Relaxed point defects in Be2GeSiN4 (I-4)

Each is one defect in a periodic cell, named by the atoms that it adds and removes. Nearby atoms may have rearranged, and its site needn't be the most stable one. Unless it was free, the lattice is the bulk crystal's, which may come from another functional.

Cu in place of one Be atom (Be23CuGe12N48Si12, charge +3, atomic moments summing to 1.7 μB), loosely relaxed in r2SCAN:
96
Lattice="-6.1724 -6.1724 -4.1333 6.1724 -6.1724 -4.1333 4.1149 -4.1149 8.2666" pbc="T T T"
Be 0.03 -10.258 -6.162
N 1.082 -11.284 -5.214
N -1.083 -9.292 -5.208
N 3.021 -9.309 -5.224
Be 2.056 -14.393 -4.137
Be 2.045 -10.29 -4.118
Ge 4.069 -8.279 -4.112
Ge 0.005 -8.223 -4.126
Be -2.047 -6.177 -4.137
N -1.058 -11.262 -3.062
N 3.053 -11.258 -3.058
N 1.064 -9.319 -3.058
N 5.177 -9.316 -3.056
N -1.059 -7.142 -3.057
N 3.054 -7.144 -3.067
N -3.054 -5.208 -3.067
N 1.067 -5.203 -3.066
N -5.101 -7.23 -2.977
N 5.107 -5.119 -2.982
Be 2.044 -12.334 -2.08
Si -0.001 -10.288 -2.069
Si 4.11 -10.293 -2.065
Be -2.043 -8.223 -2.063
Be 2.042 -8.238 -2.06
Si 0.004 -6.167 -2.072
Be -2.043 -4.114 -2.07
Be 2.051 -4.128 -2.074
Be 6.14 -8.261 -2.032
Si -4.07 -6.15 -2.022
Si 4.071 -6.202 -2.026
N 3.148 -13.339 -1.076
N 0.973 -11.353 -1.083
N 5.088 -11.351 -1.079
N -0.966 -9.226 -1.076
N 3.145 -9.227 -1.078
N -3.124 -7.234 -1.064
N 0.975 -7.231 -1.082
N 5.088 -7.239 -1.08
N -0.964 -5.1 -1.084
N 3.131 -5.107 -1.068
N 0.969 -3.118 -1.075
Be 4.114 -12.338 -0.004
Ge -2.055 -10.28 -0.008
Ge 2.06 -10.294 -0.01
Ge 6.166 -10.284 -0.007
Be -0.001 -8.227 -0.009
Be 4.104 -8.238 0.006
Ge 2.041 -6.177 0.013
Ge 6.173 -6.178 0.004
Ge -2.047 -6.148 -0.005
Be -0.002 -4.117 0
Be 4.122 -4.126 0.005
Ge 2.107 -2.108 -0.023
N 0.982 -13.308 1.082
N 5.111 -13.316 1.073
N 3.121 -11.378 1.071
N 7.235 -11.379 1.064
N -3.117 -9.198 1.074
N 1 -9.2 1.063
N 5.111 -9.207 1.074
N 3.12 -7.259 1.071
N 7.238 -7.259 1.069
N -0.983 -7.24 1.062
N 0.996 -5.076 1.077
N 3.138 -3.153 1.089
Be 0.031 -10.319 2.028
Be 8.2 -10.246 2.027
Si -2.078 -8.183 2.02
Si 2.065 -12.345 2.061
Si 6.173 -12.338 2.068
Be 4.111 -10.29 2.06
Si 2.065 -8.235 2.06
Si 6.17 -8.225 2.052
Be -0.004 -6.16 2.067
Be 4.113 -6.172 2.064
Si 2.059 -4.116 2.072
N 3.025 -9.301 3.049
N 7.146 -9.293 3.047
N -0.991 -9.216 2.969
N 1.094 -7.152 3.036
N 5.203 -7.173 3.048
N 1.087 -11.285 3.053
N 5.203 -11.286 3.053
N 3.036 -5.176 3.056
N 1.091 -3.051 3.06
Be 6.165 -10.283 4.124
Ge 4.122 -8.247 4.112
Ge 8.182 -8.185 4.104
Be 2.072 -6.161 4.135
Be 6.163 -6.165 4.112
Ge 0.05 -8.182 4.156
N 3.052 -7.161 5.188
N 5.177 -5.202 5.206
Si 4.137 -6.215 6.152
N 3.052 -5.185 7.101
Cu 4.12 -4.119 8.254

Cu in place of one Be atom (Be23CuGe12N48Si12, charge +2, atomic moments summing to 2.4 μB), loosely relaxed in r2SCAN:
96
Lattice="-6.1724 -6.1724 -4.1333 6.1724 -6.1724 -4.1333 4.1149 -4.1149 8.2666" pbc="T T T"
Cu 0.003 -10.287 -6.212
N 3.029 -9.287 -5.209
N 1.171 -11.364 -5.132
N -1.168 -9.211 -5.134
Be 2.087 -10.263 -4.104
Ge 0.023 -8.183 -4.09
Ge 4.127 -8.234 -4.132
Be 2.049 -6.165 -4.128
N -1.062 -11.258 -3.064
N 3.06 -11.264 -3.054
N 1.06 -9.319 -3.063
N 5.18 -9.313 -3.057
N 3.04 -7.156 -3.068
N -5.175 -7.14 -3.062
N 5.089 -5.286 -3.14
N -3.048 -5.196 -3.057
N 1.061 -5.2 -3.058
N -1.069 -7.127 -3.045
Be 2.054 -12.338 -2.07
Si -0.003 -10.289 -2.065
Si 4.117 -10.278 -2.07
Be -2.045 -8.24 -2.061
Be 2.048 -8.236 -2.053
Be 6.178 -8.236 -2.07
Si -4.067 -6.219 -2.095
Si 0.003 -6.158 -2.055
Be -2.046 -4.11 -2.066
Be 2.046 -4.118 -2.067
Si 4.065 -6.215 -2.039
N 3.146 -13.34 -1.077
N 0.971 -11.35 -1.085
N 5.096 -11.341 -1.087
N -0.968 -9.228 -1.081
N 3.142 -9.225 -1.083
N -3.128 -7.243 -1.066
N 0.972 -7.231 -1.079
N 5.089 -7.238 -1.08
N -0.974 -5.104 -1.073
N 3.141 -5.113 -1.073
N 0.972 -3.119 -1.081
Be 4.094 -12.313 -0.035
Ge -2.056 -10.285 -0.004
Ge 2.049 -10.279 -0.013
Ge 6.176 -10.275 -0.01
Be 0 -8.23 -0.003
Be 4.106 -8.24 0.001
Ge -2.042 -6.172 0.005
Ge 2.047 -6.176 0.009
Ge 6.147 -6.218 0.042
Be 0.003 -4.112 0.001
Be 4.084 -4.141 0.03
Ge 2.051 -2.067 -0.006
N 5.199 -13.227 0.989
N 0.989 -13.318 1.074
N 3.115 -11.374 1.065
N 7.247 -11.36 1.06
N -3.114 -9.201 1.078
N 0.998 -9.202 1.072
N 5.106 -9.208 1.069
N -0.99 -7.258 1.079
N 3.124 -7.258 1.069
N 7.24 -7.275 1.087
N 0.998 -5.08 1.076
N 3.115 -3.136 1.08
Si 2.014 -12.298 2.032
Be -0.009 -10.282 2.049
Si 6.221 -12.299 2.089
Be 4.109 -10.281 2.058
Be 8.245 -10.273 2.063
Si -2.054 -8.226 2.058
Si 2.071 -8.236 2.051
Si 6.155 -8.238 2.064
Be 0.005 -6.17 2.057
Be 4.107 -6.177 2.072
Si 2.056 -4.117 2.071
N 7.132 -9.305 3.045
N 1.106 -7.159 3.038
N 1.075 -11.272 3.062
N 5.196 -11.28 3.051
N -1.088 -9.287 3.058
N 3.032 -9.294 3.052
N 5.197 -7.173 3.053
N 3.034 -5.173 3.052
N 1.089 -3.047 3.053
Be 2.067 -10.281 4.127
Ge 0.052 -8.25 4.083
Ge 4.112 -8.231 4.132
Ge 8.183 -8.202 4.087
Be 2.074 -6.169 4.125
Be 6.158 -6.167 4.12
Be 2.063 -2.068 4.137
N 3.052 -7.144 5.206
N 5.176 -5.2 5.204
Si 4.12 -6.178 6.187
N 3.138 -5.117 7.178
Be 4.137 -4.14 8.231

Cu in place of one Be atom (Be23CuGe12N48Si12, charge +1, atomic moments summing to 1.7 μB), loosely relaxed in r2SCAN:
96
Lattice="-6.1724 -6.1724 -4.1333 6.1724 -6.1724 -4.1333 4.1149 -4.1149 8.2666" pbc="T T T"
Cu 0.007 -10.288 -6.16
N 3.018 -9.286 -5.215
N 1.179 -11.406 -5.143
N -1.176 -9.171 -5.149
Be 2.074 -10.282 -4.118
Ge 0.006 -8.178 -4.105
Ge 4.12 -8.234 -4.139
Be 2.053 -6.165 -4.127
N -1.057 -11.263 -3.074
N 3.06 -11.264 -3.054
N 1.053 -9.317 -3.073
N 5.176 -9.312 -3.062
N -5.169 -7.155 -3.062
N 3.038 -7.161 -3.066
N 5.116 -5.303 -3.135
N -3.058 -5.2 -3.05
N 1.062 -5.197 -3.057
N -1.067 -7.118 -3.043
Be 2.057 -12.345 -2.067
Si -0.001 -10.293 -2.076
Si 4.115 -10.279 -2.073
Be -2.04 -8.24 -2.065
Be 2.046 -8.235 -2.066
Be 6.178 -8.239 -2.074
Si -4.07 -6.234 -2.077
Si 0 -6.154 -2.057
Si 4.083 -6.219 -2.05
Be -2.056 -4.112 -2.067
Be 2.056 -4.115 -2.07
N 3.147 -13.34 -1.071
N 0.971 -11.35 -1.088
N 5.091 -11.335 -1.088
N -0.963 -9.233 -1.085
N 3.138 -9.223 -1.086
N -3.108 -7.267 -1.073
N 0.971 -7.227 -1.08
N 5.088 -7.249 -1.077
N -0.975 -5.101 -1.071
N 3.151 -5.117 -1.082
N 0.974 -3.122 -1.085
Be 4.1 -12.304 -0.029
Ge -2.053 -10.287 -0.006
Ge 2.045 -10.275 -0.016
Ge 6.175 -10.277 -0.01
Be 0 -8.227 -0.005
Be 4.109 -8.24 0
Ge -2.05 -6.175 0.002
Ge 2.054 -6.172 0.004
Ge 6.166 -6.225 0.031
Be 0.001 -4.111 -0.002
Be 4.098 -4.124 0.013
Ge 2.059 -2.065 -0.012
N 5.173 -13.211 0.995
N 0.998 -13.31 1.077
N 3.108 -11.359 1.064
N 7.249 -11.355 1.065
N -3.109 -9.204 1.079
N 0.993 -9.195 1.07
N 5.11 -9.205 1.073
N -0.992 -7.257 1.079
N 3.121 -7.259 1.07
N 7.243 -7.284 1.093
N 0.998 -5.082 1.073
N 3.118 -3.142 1.074
Si 2.016 -12.282 2.051
Si 6.205 -12.297 2.08
Be -0.015 -10.274 2.058
Be 4.108 -10.277 2.057
Be 8.247 -10.279 2.064
Si -2.055 -8.225 2.062
Si 2.062 -8.231 2.057
Si 6.167 -8.242 2.071
Be 0.002 -6.168 2.06
Be 4.112 -6.175 2.065
Si 2.059 -4.116 2.065
N 1.096 -7.163 3.047
N 5.198 -11.269 3.054
N 1.053 -11.247 3.054
N -1.094 -9.283 3.064
N 3.027 -9.29 3.052
N 7.141 -9.302 3.057
N 5.2 -7.174 3.052
N 3.034 -5.173 3.051
N 1.091 -3.051 3.053
Be 2.055 -10.276 4.129
Ge 0.029 -8.242 4.109
Ge 4.112 -8.231 4.13
Ge 8.206 -8.213 4.112
Be 2.069 -6.169 4.126
Be 6.165 -6.169 4.122
Be 2.07 -2.07 4.136
N 3.052 -7.147 5.204
N 5.175 -5.201 5.203
Si 4.119 -6.18 6.187
N 3.143 -5.124 7.177
Be 4.13 -4.149 8.24

Cu in place of one Be atom (Be45CuGe23N92Si23, charge -1), relaxed in r2SCAN:
184
Lattice="4.1149 -8.2298 -8.2666 10.2873 6.1724 4.1333 6.1724 -10.2873 4.1333" pbc="T T T"
N 5.119 -9.207 -7.185
Si 6.192 -8.248 -6.188
Cu 4.115 -6.179 -6.196
Be 8.224 -6.175 -6.198
N 9.322 -11.289 -5.212
N 7.177 -9.328 -5.216
N 9.313 -7.176 -5.206
N 7.15 -5.17 -5.212
N 11.251 -5.179 -5.212
N 5.344 -7.276 -5.079
N 2.888 -5.072 -5.081
Be 10.301 -14.386 -4.152
Ge 8.231 -12.343 -4.133
Be 6.175 -10.29 -4.13
Be 10.288 -10.293 -4.131
Ge 8.228 -8.242 -4.13
Ge 12.338 -8.232 -4.129
Be 6.19 -6.186 -4.113
Be 10.281 -6.176 -4.132
Ge 4.111 -4.112 -4.132
Ge 8.232 -4.119 -4.132
Ge 12.333 -4.114 -4.134
N 11.387 -15.235 -3.183
N 13.3 -1.228 -3.185
N 9.284 -13.427 -3.055
N 13.441 -13.399 -3.053
N 7.17 -11.26 -3.054
N 11.289 -11.263 -3.059
N 9.292 -9.323 -3.05
N 13.4 -9.317 -3.056
N 11.28 -7.145 -3.052
N 15.398 -7.143 -3.057
N 5.178 -5.198 -3.051
N 9.286 -5.21 -3.053
N 13.399 -5.2 -3.059
N 11.247 -3.063 -3.05
N 7.173 -3.029 -3.056
N 5.171 -9.334 -3.04
N 7.191 -7.157 -3.031
N 3.058 -3.014 -3.041
Si 8.212 -14.384 -2.055
Si 12.363 -14.385 -2.078
Be 10.289 -12.353 -2.066
Be 14.412 -12.335 -2.07
Si 8.23 -10.293 -2.062
Si 12.345 -10.293 -2.066
Si 16.455 -10.284 -2.072
Be 6.172 -8.239 -2.062
Be 10.287 -8.235 -2.062
Be 14.4 -8.228 -2.068
Si 4.115 -6.174 -2.073
Si 8.237 -6.179 -2.055
Si 12.342 -6.17 -2.068
Si 16.459 -6.17 -2.068
Be 6.172 -4.116 -2.067
Be 10.276 -4.126 -2.067
Be 14.399 -4.11 -2.068
Si 4.113 -2.05 -2.062
Si 8.233 -2.058 -2.069
Si 12.326 -2.077 -2.078
N 11.378 -13.339 -1.075
N 15.487 -13.344 -1.078
N 9.204 -11.351 -1.075
N 13.321 -11.344 -1.074
N 17.414 -11.344 -1.093
N 7.26 -9.235 -1.068
N 11.376 -9.232 -1.076
N 15.484 -9.221 -1.08
N 5.085 -7.233 -1.075
N 9.209 -7.238 -1.066
N 13.314 -7.231 -1.08
N 17.43 -7.229 -1.078
N 3.145 -5.113 -1.08
N 7.261 -5.114 -1.073
N 11.37 -5.116 -1.074
N 15.486 -5.113 -1.078
N 5.088 -3.114 -1.077
N 9.198 -3.118 -1.075
N 13.312 -3.123 -1.076
N 3.145 -0.992 -1.068
N 7.262 -0.995 -1.081
N 11.367 -1.003 -1.081
Be 8.226 -12.345 0.004
Be 12.345 -12.346 0
Be 16.458 -12.349 -0.004
Ge 6.168 -10.292 0.006
Ge 10.289 -10.293 0.001
Ge 14.407 -10.286 0
Ge 18.513 -10.292 -0.002
Be 8.231 -8.234 0.006
Be 12.348 -8.231 -0.003
Be 16.459 -8.229 0
Ge 6.175 -6.176 0
Ge 10.292 -6.175 0.007
Ge 14.399 -6.168 -0.001
Be 4.115 -4.115 -0.004
Be 8.23 -4.114 -0.001
Be 12.345 -4.114 -0.001
Ge 2.055 -2.058 0
Ge 6.175 -2.053 -0.007
Ge 10.284 -2.055 -0.001
Ge 14.406 -2.063 0.002
Be 4.115 0.003 0.003
Be 8.231 0.001 -0.002
Be 12.328 0.011 0.018
N 7.229 -11.375 1.081
N 11.352 -11.371 1.079
N 15.464 -11.373 1.075
N 9.232 -9.206 1.076
N 13.345 -9.2 1.075
N 17.452 -9.197 1.075
N 7.232 -7.262 1.078
N 11.358 -7.263 1.072
N 15.456 -7.253 1.074
N 5.114 -5.085 1.07
N 9.231 -5.083 1.074
N 13.337 -5.089 1.079
N 3.119 -3.148 1.072
N 7.234 -3.136 1.069
N 11.345 -3.141 1.074
N 5.117 -0.974 1.075
N 9.222 -0.971 1.078
N 13.34 -0.977 1.082
N 3.123 0.969 1.077
N 7.23 0.969 1.076
N 11.323 0.977 1.099
Be 8.229 -10.288 2.071
Be 12.348 -10.286 2.065
Be 16.465 -10.286 2.065
Si 6.171 -8.231 2.073
Si 10.294 -8.232 2.063
Si 14.404 -8.229 2.066
Be 4.116 -6.171 2.065
Be 8.237 -6.175 2.065
Be 12.346 -6.175 2.067
Be 16.448 -6.162 2.071
Si 6.175 -4.109 2.056
Si 10.288 -4.112 2.065
Si 14.399 -4.12 2.073
Be 4.125 -2.068 2.066
Be 8.229 -2.057 2.065
Be 12.343 -2.055 2.066
Si 6.17 -0.001 2.067
Si 10.275 0.002 2.075
Be 8.224 2.056 2.068
Be 12.344 2.062 2.067
N 9.333 -7.174 3.041
N 7.154 -5.156 3.031
N 7.147 -9.292 3.053
N 11.264 -9.293 3.054
N 15.374 -9.289 3.055
N 5.196 -7.167 3.051
N 13.43 -7.174 3.057
N 17.512 -7.135 3.051
N 11.261 -5.172 3.051
N 15.363 -5.177 3.067
N 9.316 -3.051 3.052
N 13.426 -3.055 3.059
N 7.14 -1.061 3.058
N 11.253 -1.057 3.059
N 9.304 1.06 3.065
N 11.255 3.053 3.059
Ge 8.234 -8.226 4.133
Ge 12.343 -8.232 4.135
Ge 16.461 -8.226 4.13
Be 10.289 -6.17 4.129
Be 14.398 -6.176 4.137
Ge 8.238 -4.119 4.132
Ge 12.34 -4.114 4.134
Be 10.284 -2.056 4.13
Be 14.401 -2.057 4.134
Ge 12.342 0.005 4.129
Be 10.282 2.059 4.135
N 15.392 -7.153 5.208
N 11.283 -7.147 5.208
N 13.396 -5.205 5.207
N 11.281 -3.019 5.202
N 15.397 -3.028 5.211
N 13.401 -1.081 5.206
Si 12.339 -6.175 6.199
Si 16.455 -6.184 6.194
Be 14.394 -4.116 6.199
N 15.477 -5.135 7.169
Be 16.447 -4.133 8.249

Cu in place of one Be atom (Be45CuGe23N92Si23, atomic moments summing to 0.9 μB), relaxed in r2SCAN:
184
Lattice="4.1149 -8.2298 -8.2666 10.2873 6.1724 4.1333 6.1724 -10.2873 4.1333" pbc="T T T"
N 5.118 -9.213 -7.192
Si 6.216 -8.28 -6.208
Cu 4.114 -6.177 -6.194
Be 8.234 -6.175 -6.199
N 9.327 -11.292 -5.213
N 7.183 -9.335 -5.217
N 9.314 -7.177 -5.21
N 7.153 -5.17 -5.21
N 11.248 -5.18 -5.214
N 5.324 -7.281 -5.137
N 2.905 -5.067 -5.137
Be 10.295 -14.379 -4.139
Ge 8.228 -12.336 -4.139
Be 6.179 -10.295 -4.135
Be 10.29 -10.291 -4.133
Ge 8.235 -8.245 -4.134
Ge 12.339 -8.231 -4.132
Be 6.195 -6.184 -4.126
Be 10.282 -6.178 -4.133
Ge 4.115 -4.087 -4.126
Ge 8.236 -4.116 -4.127
Ge 12.33 -4.121 -4.135
N 11.39 -15.253 -3.127
N 9.284 -13.42 -3.055
N 13.444 -13.392 -3.054
N 7.168 -11.258 -3.055
N 11.289 -11.258 -3.057
N 9.294 -9.323 -3.051
N 13.404 -9.314 -3.059
N 11.28 -7.146 -3.055
N 5.174 -5.202 -3.072
N 9.283 -5.214 -3.054
N 13.397 -5.202 -3.06
N 11.241 -3.068 -3.052
N 7.174 -3.029 -3.056
N 13.295 -1.208 -3.128
N 5.176 -9.336 -3.048
N 7.18 -7.159 -3.048
N 3.051 -3.011 -3.046
Si 8.185 -14.353 -2.071
Si 12.392 -14.359 -2.06
Be 10.289 -12.338 -2.066
Be 14.419 -12.324 -2.064
Si 8.229 -10.29 -2.062
Si 12.348 -10.287 -2.066
Si 16.455 -10.278 -2.074
Be 6.172 -8.24 -2.066
Be 10.287 -8.234 -2.062
Be 14.4 -8.226 -2.071
Si 4.116 -6.174 -2.076
Si 8.231 -6.185 -2.062
Si 12.339 -6.173 -2.068
Si 16.459 -6.172 -2.071
Be 6.175 -4.118 -2.07
Be 10.267 -4.136 -2.061
Be 14.399 -4.122 -2.071
Si 8.232 -2.057 -2.068
Si 12.295 -2.102 -2.061
Si 4.118 -2.05 -2.062
N 11.381 -13.328 -1.075
N 15.486 -13.341 -1.076
N 9.201 -11.348 -1.071
N 13.322 -11.341 -1.073
N 17.411 -11.346 -1.086
N 7.256 -9.232 -1.071
N 11.375 -9.229 -1.075
N 15.486 -9.22 -1.08
N 5.086 -7.235 -1.083
N 9.202 -7.239 -1.068
N 13.314 -7.231 -1.081
N 17.43 -7.228 -1.078
N 3.146 -5.113 -1.086
N 7.258 -5.121 -1.078
N 11.368 -5.118 -1.073
N 15.486 -5.114 -1.079
N 5.09 -3.118 -1.081
N 9.195 -3.122 -1.075
N 13.308 -3.131 -1.079
N 3.145 -0.996 -1.072
N 7.263 -0.996 -1.08
N 11.361 -1.004 -1.076
Be 16.452 -12.351 0
Be 8.219 -12.335 0.005
Be 12.351 -12.336 0.006
Ge 6.166 -10.286 0.007
Ge 10.288 -10.287 0.002
Ge 14.405 -10.281 0.001
Ge 18.488 -10.285 -0.004
Be 8.228 -8.235 0.006
Be 12.348 -8.23 -0.003
Be 16.451 -8.222 -0.004
Ge 6.171 -6.179 0
Ge 10.288 -6.178 0.004
Ge 14.396 -6.169 -0.003
Be 4.12 -4.12 -0.006
Be 8.228 -4.12 -0.001
Be 12.339 -4.122 0.004
Ge 2.06 -2.066 -0.007
Ge 6.179 -2.058 -0.007
Ge 10.276 -2.06 0.005
Ge 14.4 -2.088 0.005
Be 4.124 -0.003 -0.004
Be 8.228 0.003 -0.001
Be 12.319 0.007 0.007
N 7.225 -11.369 1.087
N 11.351 -11.369 1.079
N 15.462 -11.371 1.075
N 9.229 -9.203 1.081
N 13.344 -9.198 1.076
N 17.442 -9.192 1.078
N 7.23 -7.262 1.082
N 11.354 -7.261 1.074
N 15.455 -7.25 1.075
N 5.117 -5.088 1.076
N 9.229 -5.088 1.075
N 13.338 -5.087 1.079
N 3.121 -3.152 1.069
N 7.235 -3.142 1.069
N 11.345 -3.142 1.074
N 5.118 -0.978 1.07
N 9.221 -0.969 1.078
N 13.345 -0.971 1.061
N 3.13 0.964 1.076
N 7.229 0.97 1.076
N 11.33 0.979 1.084
Be 8.228 -10.286 2.074
Be 12.35 -10.285 2.066
Be 16.453 -10.285 2.069
Si 6.17 -8.229 2.077
Si 10.297 -8.232 2.063
Si 14.4 -8.225 2.067
Be 4.116 -6.169 2.07
Be 8.234 -6.173 2.066
Be 12.344 -6.173 2.067
Be 16.438 -6.152 2.067
Si 6.181 -4.115 2.06
Si 10.287 -4.114 2.064
Si 14.396 -4.118 2.074
Be 4.136 -2.078 2.057
Be 8.227 -2.057 2.065
Be 12.343 -2.053 2.061
Si 6.171 -0.005 2.065
Si 10.277 0.005 2.07
Be 8.222 2.056 2.068
Be 12.342 2.06 2.065
N 9.333 -7.168 3.047
N 7.154 -5.165 3.048
N 9.318 -3.05 3.05
N 7.141 -9.287 3.072
N 11.264 -9.292 3.055
N 15.37 -9.286 3.057
N 5.2 -7.171 3.072
N 13.428 -7.168 3.059
N 17.505 -7.128 3.056
N 11.261 -5.171 3.052
N 15.361 -5.17 3.068
N 13.427 -3.05 3.055
N 7.142 -1.062 3.056
N 11.257 -1.054 3.052
N 9.306 1.06 3.061
N 11.255 3.052 3.055
Ge 8.257 -8.23 4.129
Ge 12.344 -8.23 4.133
Ge 16.45 -8.222 4.133
Be 10.294 -6.163 4.131
Be 14.395 -6.171 4.138
Ge 8.239 -4.109 4.132
Ge 12.341 -4.109 4.133
Be 10.286 -2.053 4.128
Be 14.4 -2.054 4.133
Ge 12.347 0.004 4.127
Be 10.282 2.057 4.132
Be 10.277 6.149 4.127
N 11.282 -7.145 5.207
N 15.39 -7.146 5.213
N 13.396 -5.199 5.209
N 11.285 -3.016 5.203
N 15.395 -3.025 5.216
N 13.406 -1.078 5.209
N 11.285 1.087 5.205
Si 12.338 -6.172 6.198
Si 16.451 -6.177 6.2
Be 14.392 -4.114 6.2
N 15.475 -5.125 7.183

Sb in place of one Ge atom (Be24Ge11N48SbSi12, charge -1), loosely relaxed in r2SCAN:
96
Lattice="-6.1724 -6.1724 -4.1333 6.1724 -6.1724 -4.1333 4.1149 -4.1149 8.2666" pbc="T T T"
Be 0.023 -10.247 -6.275
N 1.183 -11.148 -5.469
N -1.089 -9.293 -5.208
N 3.056 -9.26 -5.21
Be 2.059 -10.267 -4.154
Ge -0.006 -8.225 -4.129
Ge 4.13 -8.21 -4.121
Be 2.062 -6.196 -4.089
Sb 0.195 -12.137 -3.933
N 3.072 -11.249 -3.056
N 1.061 -9.277 -3.059
N -5.17 -7.129 -3.074
N -1.067 -7.14 -3.054
N -2.983 -5.194 -3.11
N 5.178 -5.192 -3.062
N 5.188 -9.295 -3.045
N 3.079 -7.144 -3.018
N 1.052 -5.207 -3.048
Be 2.052 -12.361 -2.056
Si -0.006 -10.34 -2.12
Si 4.123 -10.274 -2.065
Be -2.059 -8.227 -2.063
Be 2.059 -8.22 -2.057
Si -0.005 -6.175 -2.059
Si -4.073 -6.145 -2.136
Be -2.041 -4.106 -2.072
Be 2.053 -4.121 -2.071
Be 6.193 -8.192 -2.042
Si 4.146 -6.157 -2.035
N 3.161 -13.347 -1.063
N 5.095 -11.335 -1.081
N -0.95 -9.226 -1.081
N 3.149 -9.221 -1.066
N -3.157 -7.211 -1.076
N 0.97 -7.226 -1.066
N -0.97 -5.108 -1.071
N 3.127 -5.102 -1.084
N 0.968 -3.119 -1.081
N 0.965 -11.358 -1.042
N 5.137 -7.183 -1.026
Be 4.124 -12.327 -0.011
Ge -2.03 -10.294 -0.009
Ge 2.051 -10.288 0.003
Ge 6.178 -10.279 0.004
Be -0.002 -8.234 -0.005
Be 4.137 -8.21 0.021
Ge -2.059 -6.167 0.006
Ge 2.063 -6.167 0.005
Be 0.002 -4.109 0.008
Be 4.035 -4.083 0.022
Ge 2.042 -2.042 -0.014
N 5.129 -13.258 1.041
N 0.998 -13.327 1.078
N 3.117 -11.377 1.076
N 7.237 -11.357 1.089
N -3.071 -9.227 1.086
N 0.992 -9.199 1.082
N 5.095 -9.228 1.089
N -0.993 -7.255 1.078
N 3.102 -7.267 1.082
N 1.003 -5.08 1.079
N 3.078 -3.094 1.084
N 7.326 -7.502 1.177
N 4.807 -5.005 1.187
Si 2.058 -12.352 2.062
Si 6.18 -12.327 2.073
Be 0.006 -10.287 2.065
Be 4.11 -10.297 2.062
Be 8.245 -10.29 2.076
Si 6.174 -8.314 2.107
Si -2.043 -8.231 2.072
Si 2.051 -8.232 2.068
Be 0.003 -6.163 2.065
Be 4.035 -6.168 2.101
Si 2.058 -4.108 2.075
N 1.09 -11.286 3.046
N 3.036 -9.292 3.046
N 5.199 -11.283 3.067
N 7.141 -9.351 3.122
N -1.068 -9.284 3.066
N 1.09 -7.161 3.055
N 5.205 -7.193 3.055
N 2.984 -5.168 3.111
N 1.087 -3.051 3.057
Be -2.048 -10.273 4.138
Be 2.08 -10.286 4.112
Ge 0.014 -8.217 4.141
Ge 4.113 -8.236 4.136
Ge 8.229 -8.237 4.133
Be 6.177 -6.184 4.141
Be 2.047 -6.161 4.154
Be 2.083 -2.114 4.15
N 3.059 -7.141 5.21
N 5.185 -5.213 5.213
Si 4.117 -6.171 6.198
N 3.161 -5.106 7.194

Sb in place of one Ge atom (Be24Ge11N48SbSi12, atomic moments summing to 0.6 μB), loosely relaxed in r2SCAN:
96
Lattice="-6.1724 -6.1724 -4.1333 6.1724 -6.1724 -4.1333 4.1149 -4.1149 8.2666" pbc="T T T"
Be 0.016 -10.245 -6.261
N 1.183 -11.165 -5.4
N -1.087 -9.294 -5.21
N 3.05 -9.267 -5.21
Be 2.08 -10.259 -4.152
Ge -4.125 -8.218 -4.144
Ge -0.006 -8.227 -4.133
Ge 4.129 -8.214 -4.13
Be 2.056 -6.192 -4.105
Sb 0.114 -12.229 -4.019
N 3.058 -11.254 -3.056
N 1.049 -9.312 -3.059
N 5.18 -9.305 -3.052
N -5.167 -7.13 -3.063
N -1.062 -7.142 -3.054
N -2.999 -5.191 -3.101
N 5.179 -5.198 -3.055
N 3.061 -7.151 -3.038
N 1.056 -5.206 -3.049
Si -0.015 -10.28 -2.055
Si 4.119 -10.28 -2.065
Be -2.062 -8.22 -2.061
Be 2.057 -8.229 -2.059
Be 6.186 -8.22 -2.065
Si -4.064 -6.155 -2.128
Si -0.002 -6.174 -2.059
Si 4.113 -6.16 -2.064
Be -2.041 -4.105 -2.071
Be 2.055 -4.116 -2.068
Be 2.077 -12.36 -2.039
N 3.159 -13.345 -1.058
N 0.965 -11.35 -1.067
N 5.092 -11.337 -1.079
N -0.967 -9.204 -1.057
N 3.146 -9.224 -1.07
N -3.153 -7.214 -1.073
N 0.972 -7.23 -1.069
N 5.093 -7.221 -1.068
N -0.97 -5.109 -1.072
N 3.138 -5.107 -1.074
N 0.972 -3.119 -1.078
Be 4.126 -12.331 -0.004
Ge -2.041 -10.291 0.006
Ge 2.053 -10.286 0.003
Ge 6.177 -10.283 0.002
Be -0.001 -8.221 0.011
Be 4.116 -8.229 0.015
Ge -2.054 -6.167 0.006
Ge 2.055 -6.168 0.005
Be 0.001 -4.111 0.004
Be 4.057 -4.074 0.014
N 0.999 -13.32 1.077
N 5.129 -13.276 1.051
N 3.116 -11.375 1.075
N 7.238 -11.36 1.084
N -3.087 -9.217 1.091
N 0.999 -9.197 1.081
N 5.107 -9.214 1.085
N -0.994 -7.25 1.085
N 3.116 -7.256 1.081
N 1.001 -5.078 1.079
N 3.09 -3.109 1.086
N 7.322 -7.43 1.176
N 4.914 -4.995 1.188
Si 2.057 -12.347 2.064
Si 6.181 -12.33 2.07
Be 0.008 -10.284 2.068
Be 4.112 -10.293 2.065
Be 8.243 -10.292 2.078
Si 6.173 -8.296 2.113
Si -2.044 -8.229 2.076
Si 2.059 -8.228 2.068
Be 0.004 -6.163 2.068
Be 4.06 -6.168 2.111
Si 2.053 -4.106 2.075
N 3.039 -9.289 3.048
N 1.09 -11.284 3.051
N 5.199 -11.286 3.063
N -1.071 -9.284 3.065
N 7.145 -9.337 3.106
N 1.095 -7.159 3.053
N 5.204 -7.186 3.059
N 3.001 -5.163 3.092
N 1.086 -3.045 3.062
Be -2.048 -10.277 4.134
Be 2.078 -10.285 4.113
Ge 0.016 -8.215 4.131
Ge 4.113 -8.234 4.14
Ge 8.23 -8.236 4.137
Be 2.053 -6.162 4.146
Be 6.174 -6.18 4.137
Be 2.09 -2.103 4.148
N 3.06 -7.138 5.21
N 5.186 -5.208 5.213
Si 4.121 -6.172 6.2
N 3.161 -5.107 7.194
